Relaxed structures from a DFT study of F on Se's site at the coherent twin boundary on (111) in ZnSe (F-43m)

They can include metastable forms and reference structures, such as a clean host or a free molecule. Learned potentials proposed many of the starting structures, and made any amorphous part.

A guest at one site (FSe119Zn120, charge +1), relaxed in r2SCAN:
240
Lattice="12.0207 -6.9402 0 0 13.8803 0 0 0 32.7394" pbc="T T T"
Se 6.013 -3.471 2.441
Se 10.02 -3.471 2.441
Se 0.002 -0.001 2.442
Se 4.009 -0.001 2.442
Se 8.016 -0.001 2.44
Se 2.006 3.469 2.442
Se 6.012 3.468 2.441
Se 10.02 3.468 2.442
Se 0.003 6.94 2.441
Se 4.009 6.939 2.44
Se 8.017 6.939 2.441
Se 2.005 10.409 2.442
Zn 8.017 -4.628 3.25
Zn 6.013 -1.157 3.249
Zn 10.02 -1.157 3.248
Zn 0.003 2.312 3.25
Zn 8.016 2.311 3.249
Zn 2.006 5.783 3.249
Zn 6.013 5.782 3.248
Zn 10.02 5.782 3.25
Zn 4.009 9.252 3.249
Zn 2.006 -1.158 3.251
Zn 4.01 2.312 3.252
Zn 0.003 9.252 3.252
Se 8.017 -4.629 5.711
Se 2.008 -1.159 5.713
Se 6.015 -1.157 5.709
Se 10.021 -1.157 5.708
Se 0.005 2.312 5.712
Se 4.012 2.311 5.714
Se 8.018 2.31 5.71
Se 2.008 5.782 5.71
Se 6.013 5.781 5.708
Se 10.021 5.781 5.712
Se 0.005 9.251 5.714
Se 4.009 9.25 5.709
Zn 10.021 -5.786 6.518
Zn 4.014 -2.317 6.517
Zn 8.018 -2.313 6.518
Zn 2.008 1.155 6.522
Zn 6.016 1.155 6.526
Zn 10.021 1.155 6.523
Zn 0.004 4.627 6.517
Zn 4.01 4.625 6.523
Zn 8.016 4.623 6.516
Zn 2.008 8.093 6.526
Zn 6.013 8.094 6.518
Zn 0.005 11.564 6.522
Se 10.023 -5.787 8.993
Se 4.025 -2.324 8.989
Se 8.02 -2.312 8.987
Se 2.01 1.153 8.997
Se 6.02 1.156 8.997
Se 10.022 1.154 8.993
Se 0.005 4.635 8.989
Se 4.011 4.624 8.993
Se 8.01 4.619 8.989
Se 2.009 8.089 8.997
Se 6.012 8.091 8.987
Se 0.007 11.563 8.997
Zn 8.012 -4.626 9.779
Zn 2.028 -1.171 9.775
Zn 6.021 -1.156 9.805
Zn 10.019 -1.157 9.803
Zn 0.006 2.328 9.773
Zn 4.018 2.313 9.799
Zn 8.024 2.309 9.812
Zn 2.012 5.777 9.812
Zn 6.011 5.782 9.803
Zn 10.007 5.771 9.773
Zn 0.006 9.245 9.799
Zn 4.011 9.245 9.805
Se 7.997 -4.617 12.245
Se 2.051 -1.184 12.264
Se 6.022 -1.156 12.268
Se 10.022 -1.159 12.266
Se 0.003 2.345 12.265
Se 4.025 2.317 12.263
Se 8.033 2.319 12.276
Se 2.008 5.764 12.276
Se 6.014 5.781 12.266
Se 9.992 5.765 12.265
Se 0.006 9.237 12.263
Se 4.012 9.244 12.268
Zn 0.016 -0.009 12.586
Zn 5.997 -3.462 13.09
Zn 9.978 -3.469 13.055
Zn 4.043 0.022 13.09
Zn 8.022 0.004 13.089
Zn 10.043 3.441 13.11
Zn 2.041 3.463 13.11
Zn 6.029 3.469 13.089
Zn 0.01 6.925 13.089
Zn 4.007 6.931 13.089
Zn 7.994 6.974 13.055
Zn 2.002 10.368 13.09
Se 6.036 -3.485 15.543
Se 10.028 -3.436 15.52
Se 4.007 -0.027 15.536
Se 8.033 0.046 15.543
Se 6.013 3.471 15.542
Se 0.001 6.937 15.542
Se 3.977 6.9 15.543
Se 7.99 6.914 15.52
Se 2.027 10.424 15.536
Se 1.957 3.341 15.557
Se 10.105 3.575 15.557
F 0.469 -0.271 15.905
Zn 4.041 -2.333 16.37
Zn 8.008 -2.26 16.366
Zn 1.962 0.993 16.393
Zn 6.001 1.161 16.369
Zn 10.051 1.221 16.364
Zn 0.037 4.63 16.383
Zn 3.968 4.566 16.364
Zn 8.03 4.594 16.383
Zn 1.995 8.103 16.369
Zn 5.962 8.076 16.366
Zn 0.122 11.685 16.393
Zn 9.6 -5.543 16.54
Se 4.007 -2.313 18.817
Se 8.015 -2.309 18.812
Se 12.018 -2.3 18.819
Se 1.982 1.136 18.821
Se 6.003 1.154 18.814
Se 10.017 1.174 18.809
Se 3.992 4.618 18.809
Se 8.001 4.623 18.819
Se 2.002 8.105 18.814
Se 6.007 8.094 18.812
Se 0.008 11.596 18.821
Se 10.023 -5.787 18.858
Zn 6.006 -1.156 19.646
Zn 10.011 -1.138 19.64
Zn 3.997 2.307 19.633
Zn 8.005 2.307 19.647
Zn 2.005 5.794 19.647
Zn 5.992 5.78 19.64
Zn 0.001 9.265 19.633
Zn 4.005 9.257 19.646
Zn 7.989 -4.612 19.667
Zn 2.013 -1.162 19.679
Zn 0.021 2.344 19.654
Zn 10.002 5.75 19.654
Se 8.008 -4.623 22.098
Se 12.016 -4.625 22.09
Se 2.006 -1.158 22.11
Se 6.009 -1.155 22.089
Se 10.015 -1.15 22.082
Se 3.998 2.311 22.079
Se 8.009 2.315 22.088
Se 12.018 2.322 22.079
Se 2 5.787 22.088
Se 6.003 5.782 22.082
Se 10.013 5.787 22.09
Se 4.005 9.253 22.089
Zn 6.001 -3.464 22.925
Zn 10.015 -3.46 22.919
Zn -0.001 0.001 22.922
Zn 4.011 0.005 22.925
Zn 8.011 0.002 22.92
Zn 12.018 0.008 22.913
Zn 2.002 3.474 22.919
Zn 6.002 3.468 22.913
Zn 10.014 3.469 22.919
Zn 4.004 6.941 22.92
Zn 8.004 6.937 22.919
Zn 2.002 10.405 22.925
Se 12.018 -6.938 25.371
Se 6.007 -3.468 25.373
Se 10.015 -3.468 25.368
Se 4.007 0.002 25.374
Se 8.012 0.001 25.37
Se 12.019 0.003 25.365
Se 2.002 3.472 25.368
Se 6.007 3.471 25.365
Se 10.015 3.471 25.369
Se 4.005 6.941 25.37
Se 8.011 6.941 25.368
Se 2.001 10.409 25.374
Zn 8.012 -4.626 26.192
Zn 12.019 -4.624 26.193
Zn 2.002 -1.156 26.193
Zn 6.01 -1.155 26.196
Zn 10.017 -1.154 26.192
Zn 4.005 2.316 26.194
Zn 8.01 2.315 26.191
Zn 12.018 2.314 26.194
Zn 2.001 5.786 26.191
Zn 6.008 5.783 26.192
Zn 10.014 5.784 26.193
Zn 4.005 9.253 26.196
Se 8.014 -4.627 28.64
Se 2.003 -1.156 28.641
Se 6.01 -1.156 28.643
Se 10.017 -1.156 28.64
Se -0.001 2.314 28.641
Se 4.006 2.315 28.642
Se 8.012 2.314 28.639
Se 12.019 2.314 28.642
Se 2.002 5.784 28.639
Se 6.01 5.783 28.64
Se 10.016 5.784 28.641
Se 4.007 9.254 28.643
Zn 10.017 -5.783 29.458
Zn 4.006 -2.313 29.459
Zn 8.014 -2.313 29.458
Zn 2.003 1.157 29.458
Zn 6.01 1.158 29.458
Zn 10.016 1.157 29.458
Zn 0 4.628 29.458
Zn 4.006 4.628 29.458
Zn 8.013 4.627 29.458
Zn 2.002 8.097 29.458
Zn 6.011 8.097 29.458
Zn -0.001 11.567 29.458
Se 10.018 -5.784 31.911
Se 4.008 -2.314 31.912
Se 8.015 -2.314 31.911
Se 2.004 1.156 31.911
Se 6.011 1.156 31.911
Se 10.018 1.156 31.91
Se 0.001 4.627 31.911
Se 4.007 4.627 31.91
Se 8.015 4.626 31.911
Se 2.004 8.097 31.911
Se 6.012 8.096 31.911
Se 0.001 11.567 31.911
Zn 6.012 -3.471 32.724
Zn 10.019 -3.471 32.724
Zn 0.001 0 32.724
Zn 4.007 0 32.724
Zn 8.015 -0.001 32.723
Zn 2.005 3.47 32.724
Zn 6.011 3.47 32.724
Zn 10.018 3.469 32.724
Zn 0.001 6.94 32.724
Zn 4.008 6.94 32.723
Zn 8.015 6.939 32.724
Zn 2.004 10.41 32.724
